Relaxed point defects in BaTiTeO6 (P-31c)

Each is one defect in a periodic cell, named by the atoms that it adds and removes. Nearby atoms may have rearranged, and its site needn't be the most stable one. Unless it was free, the lattice is the bulk crystal's, which may come from another functional.

Te in place of one Ti atom (Ba8O48Te9Ti7, charge +2), loosely relaxed in r2SCAN:
72
Lattice="10.4658 0 0 5.2329 9.0636 0 0 0 11.4913" pbc="T T T"
O 7.303 0.025 1.756
O 2.03 0.053 1.789
O 9.484 1.745 1.799
O 4.18 1.777 1.756
O 6.886 2.753 1.791
O 12.062 2.804 1.801
O 9.856 4.512 1.801
O 4.68 4.558 1.776
O 6.799 6.302 1.777
O 12.026 6.258 1.791
O 4.229 7.266 1.775
O 9.455 7.259 1.756
Te 2.675 1.478 2.872
Te 7.795 1.48 2.872
Te 10.464 3.02 2.872
Ti 5.234 3.051 2.873
Te 5.235 6.044 2.872
Te 10.467 6.105 2.872
Ti 7.827 7.539 2.873
Ti 13.109 7.538 2.871
O 11.453 1.745 3.941
O 8.871 2.806 3.946
O 11.078 4.51 3.943
O 3.167 0.025 3.988
O 8.442 0.054 3.954
O 6.29 1.78 3.989
O 3.583 2.754 3.952
O 5.79 4.56 3.969
O 3.671 6.305 3.967
O 8.911 6.261 3.955
O 6.24 7.268 3.968
O 11.48 7.26 3.987
Ba 5.235 -0.001 5.821
Ba 2.685 4.562 5.842
Ba 7.792 4.575 5.841
Ba 5.224 8.992 5.841
O 4.228 1.799 7.517
O 9.474 1.786 7.524
O 6.797 2.758 7.522
O 12.033 2.775 7.522
O 4.707 4.501 7.512
O 9.896 4.499 7.522
O 12.077 6.329 7.523
O 6.835 6.352 7.515
O 9.41 7.287 7.516
O 14.63 7.269 7.513
O 7.296 9.036 7.521
O 12.533 9.035 7.515
Ti 2.607 1.516 8.617
Ti 7.86 1.516 8.618
Te 5.234 3.011 8.618
Te 10.467 3.022 8.618
Ti 5.234 6.042 8.618
Ti 10.467 6.031 8.618
Te 7.859 7.557 8.618
Te 13.075 7.557 8.618
O 6.242 1.803 9.72
O 11.461 1.788 9.714
O 3.67 2.762 9.712
O 8.9 2.779 9.712
O 5.761 4.502 9.723
O 11.037 4.501 9.713
O 8.859 6.332 9.716
O 14.101 6.356 9.723
O 6.303 7.273 9.721
O 11.522 7.292 9.718
O 8.399 9.037 9.72
O 13.637 9.038 9.714
Ba 5.234 0 11.414
Ba 2.677 4.576 11.393
Ba 7.783 4.56 11.395
Ba 5.243 8.991 11.394

Te in place of one Ti atom (Ba8O48Te9Ti7, charge +1, atomic moments summing to 0.9 μB), loosely relaxed in r2SCAN:
72
Lattice="10.4658 0 0 5.2329 9.0636 0 0 0 11.4913" pbc="T T T"
O 7.287 0.009 1.75
O 4.201 1.774 1.748
O 2.051 0.036 1.773
O 9.458 1.729 1.793
O 6.855 2.736 1.773
O 1.628 2.793 1.792
O 9.852 4.545 1.793
O 4.676 4.562 1.771
O 6.795 6.303 1.769
O 12.027 6.292 1.772
O 4.231 7.266 1.771
O 9.448 7.278 1.75
Te 2.686 1.471 2.87
Te 7.782 1.472 2.872
Ti 5.233 3.046 2.872
Te 10.468 3.021 2.872
Te 5.234 6.043 2.872
Te 10.468 6.12 2.872
Ti 7.828 7.54 2.872
Ti 13.104 7.54 2.872
O 3.18 0.009 3.993
O 8.413 0.036 3.972
O 1.014 1.726 3.951
O 6.268 1.776 3.995
O 3.614 2.736 3.971
O 8.844 2.793 3.951
O 11.084 4.544 3.951
O 5.792 4.562 3.973
O 3.673 6.301 3.974
O 8.908 6.287 3.971
O 6.24 7.264 3.975
O 11.487 7.28 3.996
Ba 5.235 0.001 5.791
Ba 2.689 4.554 5.798
Ba 7.795 4.58 5.798
Ba 5.218 8.993 5.797
O 4.229 1.796 7.52
O 9.476 1.781 7.527
O 6.8 2.764 7.524
O 12.035 2.781 7.525
O 4.701 4.501 7.515
O 9.89 4.499 7.525
O 6.839 6.347 7.518
O 12.082 6.321 7.526
O 9.413 7.293 7.519
O 14.634 7.274 7.515
O 7.289 9.036 7.523
O 12.529 9.035 7.518
Ti 2.607 1.517 8.617
Ti 7.86 1.516 8.618
Te 5.234 3.012 8.618
Te 10.466 3.021 8.618
Ti 5.235 6.042 8.618
Ti 10.467 6.031 8.618
Te 7.859 7.558 8.618
Te 13.076 7.557 8.618
O 6.239 1.799 9.717
O 11.457 1.783 9.711
O 3.666 2.77 9.709
O 8.896 2.784 9.709
O 5.767 4.502 9.72
O 11.043 4.5 9.711
O 8.854 6.326 9.713
O 14.099 6.351 9.721
O 6.3 7.279 9.718
O 11.521 7.295 9.715
O 8.405 9.037 9.717
O 13.645 9.037 9.712
Ba 2.673 4.582 11.437
Ba 7.78 4.554 11.438
Ba 5.249 8.992 11.437
Ba 10.468 9.063 11.444
